Relaxed surfaces of In3O4 (Fd-3m)

Miller indices refer to the conventional cell with roughly a = 9.4 Å. A slab's termination, or an adsorbate's site, needn't be the most stable one. Unless it was free, the lattice is the bulk crystal's, which may come from another functional.

A (111) slab with O added as an adsorbate (24 In and 33 O atoms), relaxed in RPBE with the first 39 atoms held:
57
Lattice="6.7013 0 0 0 11.607 0 0 0 25.2832" pbc="T T F"
In 5.026 3.018 5.71
In 1.675 4.844 6.488
In 5.026 10.642 7.333
O 5.026 1.089 7.485
O 3.507 3.764 7.489
O 6.545 3.764 7.489
O 0.068 9.627 7.539
O 3.282 9.627 7.539
O 1.675 6.69 7.686
O 5.026 6.749 7.709
O 1.675 0.964 7.764
In 0.027 7.682 8.567
In 3.324 7.682 8.567
In 1.675 10.625 8.617
In 0.018 1.971 8.685
In 3.333 1.971 8.685
In 5.026 4.823 8.664
O 1.675 8.719 9.846
O 5.026 2.868 9.94
O 5.026 8.589 10.04
O 0.081 0.049 10.052
O 3.269 0.049 10.052
O 1.675 2.792 10.061
O 3.487 5.851 10.076
O 6.565 5.851 10.076
In 1.675 4.869 10.683
In 5.026 10.612 10.814
In 1.675 0.94 11.402
In 5.026 6.798 11.381
In 1.675 8.733 11.969
In 5.026 2.869 12.1
O 0.136 1.887 12.707
O 3.215 1.887 12.707
O 5.026 4.946 12.722
O 3.432 7.689 12.731
O 6.62 7.689 12.731
O 1.675 10.756 12.743
O 1.675 4.87 12.843
O 5.026 10.626 12.937
In 1.675 2.925 14.111
In 0.035 5.863 14.141
In 3.316 5.863 14.141
In 0.022 11.542 14.223
In 3.329 11.542 14.223
In 5.026 8.709 14.252
O 1.675 1 15.046
O 5.026 6.742 15.057
O 5.026 0.922 15.182
O 0.075 3.923 15.188
O 3.276 3.923 15.188
O 1.675 6.744 15.161
O 3.354 9.661 15.177
O 6.698 9.661 15.177
In 5.026 2.937 15.464
In 1.675 8.681 16.058
O 1.675 8.644 18.059
In 1.675 7.396 19.665

A (111) slab with Cl added as an adsorbate (1 Cl, 24 In and 32 O atoms), relaxed in RPBE with the first 39 atoms held:
57
Lattice="6.7013 0 0 0 11.607 0 0 0 25.2832" pbc="T T F"
In 5.026 3.018 5.71
In 1.675 4.844 6.488
In 5.026 10.642 7.333
O 5.026 1.089 7.485
O 3.507 3.764 7.489
O 6.545 3.764 7.489
O 0.068 9.627 7.539
O 3.282 9.627 7.539
O 1.675 6.69 7.686
O 5.026 6.749 7.709
O 1.675 0.964 7.764
In 0.027 7.682 8.567
In 3.324 7.682 8.567
In 1.675 10.625 8.617
In 0.018 1.971 8.685
In 3.333 1.971 8.685
In 5.026 4.823 8.664
O 1.675 8.719 9.846
O 5.026 2.868 9.94
O 5.026 8.589 10.04
O 0.081 0.049 10.052
O 3.269 0.049 10.052
O 1.675 2.792 10.061
O 3.487 5.851 10.076
O 6.565 5.851 10.076
In 1.675 4.869 10.683
In 5.026 10.612 10.814
In 1.675 0.94 11.402
In 5.026 6.798 11.381
In 1.675 8.733 11.969
In 5.026 2.869 12.1
O 0.136 1.887 12.707
O 3.215 1.887 12.707
O 5.026 4.946 12.722
O 3.432 7.689 12.731
O 6.62 7.689 12.731
O 1.675 10.756 12.743
O 1.675 4.87 12.843
O 5.026 10.626 12.937
In 1.675 2.903 14.081
In 0.011 5.849 14.067
In 3.34 5.849 14.068
In 5.026 8.714 14.226
In 0.017 11.561 14.204
In 3.333 11.561 14.204
O 5.026 6.739 15.037
O 1.675 0.999 15.059
O 5.025 0.947 15.157
O 3.353 9.657 15.184
O 6.696 9.659 15.188
O 0.125 3.972 15.285
O 3.226 3.972 15.286
O 1.675 6.623 15.306
In 5.026 2.946 15.618
In 1.674 8.695 15.969
In 1.676 5.025 17.185
Cl 1.677 8.389 18.344

A (111) slab (24 In and 32 O atoms), relaxed in RPBE with the first 39 atoms held:
56
Lattice="6.7013 0 0 0 11.607 0 0 0 25.2832" pbc="T T F"
In 5.026 3.018 5.71
In 1.675 4.844 6.488
In 5.026 10.642 7.333
O 5.026 1.089 7.485
O 3.507 3.764 7.489
O 6.545 3.764 7.489
O 0.068 9.627 7.539
O 3.282 9.627 7.539
O 1.675 6.69 7.686
O 5.026 6.749 7.709
O 1.675 0.964 7.764
In 0.027 7.682 8.567
In 3.324 7.682 8.567
In 1.675 10.625 8.617
In 0.018 1.971 8.685
In 3.333 1.971 8.685
In 5.026 4.823 8.664
O 1.675 8.719 9.846
O 5.026 2.868 9.94
O 5.026 8.589 10.04
O 0.081 0.049 10.052
O 3.269 0.049 10.052
O 1.675 2.792 10.061
O 3.487 5.851 10.076
O 6.565 5.851 10.076
In 1.675 4.869 10.683
In 5.026 10.612 10.814
In 1.675 0.94 11.402
In 5.026 6.798 11.381
In 1.675 8.733 11.969
In 5.026 2.869 12.1
O 0.136 1.887 12.707
O 3.215 1.887 12.707
O 5.026 4.946 12.722
O 3.432 7.689 12.731
O 6.62 7.689 12.731
O 1.675 10.756 12.743
O 1.675 4.87 12.843
O 5.026 10.626 12.937
In 1.675 2.916 14.118
In 3.368 5.767 14.098
In 6.684 5.767 14.098
In 3.377 0.055 14.216
In 6.675 0.055 14.216
In 5.026 8.721 14.164
O 5.026 6.775 15.017
O 1.675 0.989 15.072
O 5.026 1.048 15.094
O 3.418 9.717 15.243
O 6.633 9.717 15.243
O 0.156 3.974 15.293
O 3.194 3.974 15.293
O 1.675 6.647 15.3
In 1.675 8.701 15.453
In 5.026 2.894 16.291
In 1.675 4.725 17.076

A (111) slab with N added as an adsorbate (24 In, 1 N and 32 O atoms), relaxed in RPBE with the first 39 atoms held:
57
Lattice="6.7013 0 0 0 11.607 0 0 0 25.2832" pbc="T T F"
In 5.026 3.018 5.71
In 1.675 4.844 6.488
In 5.026 10.642 7.333
O 5.026 1.089 7.485
O 3.507 3.764 7.489
O 6.545 3.764 7.489
O 0.068 9.627 7.539
O 3.282 9.627 7.539
O 1.675 6.69 7.686
O 5.026 6.749 7.709
O 1.675 0.964 7.764
In 0.027 7.682 8.567
In 3.324 7.682 8.567
In 1.675 10.625 8.617
In 0.018 1.971 8.685
In 3.333 1.971 8.685
In 5.026 4.823 8.664
O 1.675 8.719 9.846
O 5.026 2.868 9.94
O 5.026 8.589 10.04
O 0.081 0.049 10.052
O 3.269 0.049 10.052
O 1.675 2.792 10.061
O 3.487 5.851 10.076
O 6.565 5.851 10.076
In 1.675 4.869 10.683
In 5.026 10.612 10.814
In 1.675 0.94 11.402
In 5.026 6.798 11.381
In 1.675 8.733 11.969
In 5.026 2.869 12.1
O 0.136 1.887 12.707
O 3.215 1.887 12.707
O 5.026 4.946 12.722
O 3.432 7.689 12.731
O 6.62 7.689 12.731
O 1.675 10.756 12.743
O 1.675 4.87 12.843
O 5.026 10.626 12.937
In 1.66 2.897 13.978
In 3.373 5.819 14.052
In 0.003 0.032 14.239
In 3.397 0.054 14.228
In 0.011 5.768 14.175
In 5.058 8.717 14.169
O 3.275 3.903 15.019
O 5.041 6.758 15.032
O 1.695 1.028 15.061
O 5.066 1.095 15.134
O 3.444 9.72 15.238
O 6.668 9.708 15.247
O 1.711 6.603 15.317
In 1.712 8.67 15.518
O 0.261 3.9 15.566
In 4.896 2.904 16.263
In 2.053 4.057 16.895
N 3.708 3.418 17.962

A (111) slab with N added as an adsorbate (24 In, 1 N and 32 O atoms), relaxed in RPBE with the first 39 atoms held:
57
Lattice="6.7013 0 0 0 11.607 0 0 0 25.2832" pbc="T T F"
In 5.026 3.018 5.71
In 1.675 4.844 6.488
In 5.026 10.642 7.333
O 5.026 1.089 7.485
O 3.507 3.764 7.489
O 6.545 3.764 7.489
O 0.068 9.627 7.539
O 3.282 9.627 7.539
O 1.675 6.69 7.686
O 5.026 6.749 7.709
O 1.675 0.964 7.764
In 0.027 7.682 8.567
In 3.324 7.682 8.567
In 1.675 10.625 8.617
In 0.018 1.971 8.685
In 3.333 1.971 8.685
In 5.026 4.823 8.664
O 1.675 8.719 9.846
O 5.026 2.868 9.94
O 5.026 8.589 10.04
O 0.081 0.049 10.052
O 3.269 0.049 10.052
O 1.675 2.792 10.061
O 3.487 5.851 10.076
O 6.565 5.851 10.076
In 1.675 4.869 10.683
In 5.026 10.612 10.814
In 1.675 0.94 11.402
In 5.026 6.798 11.381
In 1.675 8.733 11.969
In 5.026 2.869 12.1
O 0.136 1.887 12.707
O 3.215 1.887 12.707
O 5.026 4.946 12.722
O 3.432 7.689 12.731
O 6.62 7.689 12.731
O 1.675 10.756 12.743
O 1.675 4.87 12.843
O 5.026 10.626 12.937
In 1.675 2.921 14.108
In 3.376 5.813 14.059
In 6.676 5.813 14.059
In 5.026 8.727 14.241
In 0.008 11.602 14.188
In 3.343 11.602 14.188
O 5.026 6.753 15.031
O 1.675 1.008 15.068
O 5.026 0.988 15.148
O 1.675 6.713 15.085
O 3.382 9.739 15.245
O 6.67 9.739 15.245
O 0.118 3.973 15.282
O 3.233 3.973 15.282
In 5.026 2.971 15.687
In 1.675 8.878 16.074
N 1.675 6.855 16.62
In 1.675 4.85 17.539
